Relaxed crystal structures

Ti2SnO5 (Cmcm), relaxed in r2SCAN:
{"group": "Cmcm", "cell": {"a": 3.686, "b": 12.866, "c": 11.471}, "sites": [["Sn", "4c", 0, 0.9701, 0.25], ["Ti", "8f", 0, 0.2161, 0.1021], ["O", "4c", 0, 0.2736, 0.25], ["O", "8f", 0, 0.0804, 0.123], ["O", "8f", 0, 0.2457, 0.5707]]}

CuV2O5 (Pmmn), relaxed in r2SCAN:
{"group": "Pmmn", "origin": 2, "cell": {"a": 3.521, "b": 11.547, "c": 5.33}, "sites": [["Cu", "2a", 0.25, 0.25, 0.1161], ["V", "4e", 0.25, 0.1001, 0.5826], ["O", "2a", 0.25, 0.25, 0.4661], ["O", "4e", 0.25, 0.1256, 0.8831], ["O", "4e", 0.25, 0.5703, 0.5307]]}

CdV2O5 (Cmcm), relaxed in r2SCAN:
{"group": "Cmcm", "cell": {"a": 3.675, "b": 10.858, "c": 11.301}, "sites": [["Cd", "4c", 0, 0.9037, 0.25], ["V", "8f", 0, 0.2041, 0.0963], ["O", "4c", 0, 0.2899, 0.25], ["O", "8f", 0, 0.0569, 0.1214], ["O", "8f", 0, 0.2365, 0.5734]]}

LiV2O5 (Cmcm), relaxed in PBE0:
{"group": "Cmcm", "cell": {"a": 3.598, "b": 10.027, "c": 11.158}, "sites": [["Li", "4c", 0, 0.9013, 0.25], ["V", "8f", 0, 0.2053, 0.1009], ["O", "4c", 0, 0.2885, 0.25], ["O", "8f", 0, 0.0503, 0.1261], ["O", "8f", 0, 0.2399, 0.5716]]}

HgTi2O5 (Cmcm), relaxed in r2SCAN:
{"group": "Cmcm", "cell": {"a": 3.63, "b": 10.397, "c": 10.791}, "sites": [["Hg", "4c", 0, 0.1844, 0.25], ["Ti", "8f", 0, 0.1263, 0.5683], ["O", "4c", 0, 0.8256, 0.25], ["O", "8f", 0, 0.0446, 0.1004], ["O", "8f", 0, 0.3171, 0.0522]]}

Sn2WO5 (Cmcm), relaxed in PBEsol:
{"group": "Cmcm", "cell": {"a": 3.731, "b": 10.046, "c": 14.89}, "sites": [["W", "4c", 0, 0.8224, 0.25], ["Sn", "8f", 0, 0.1241, 0.0892], ["O", "4c", 0, 0.2925, 0.25], ["O", "8f", 0, 0.9452, 0.1602], ["O", "8f", 0, 0.6762, 0.1558]]}
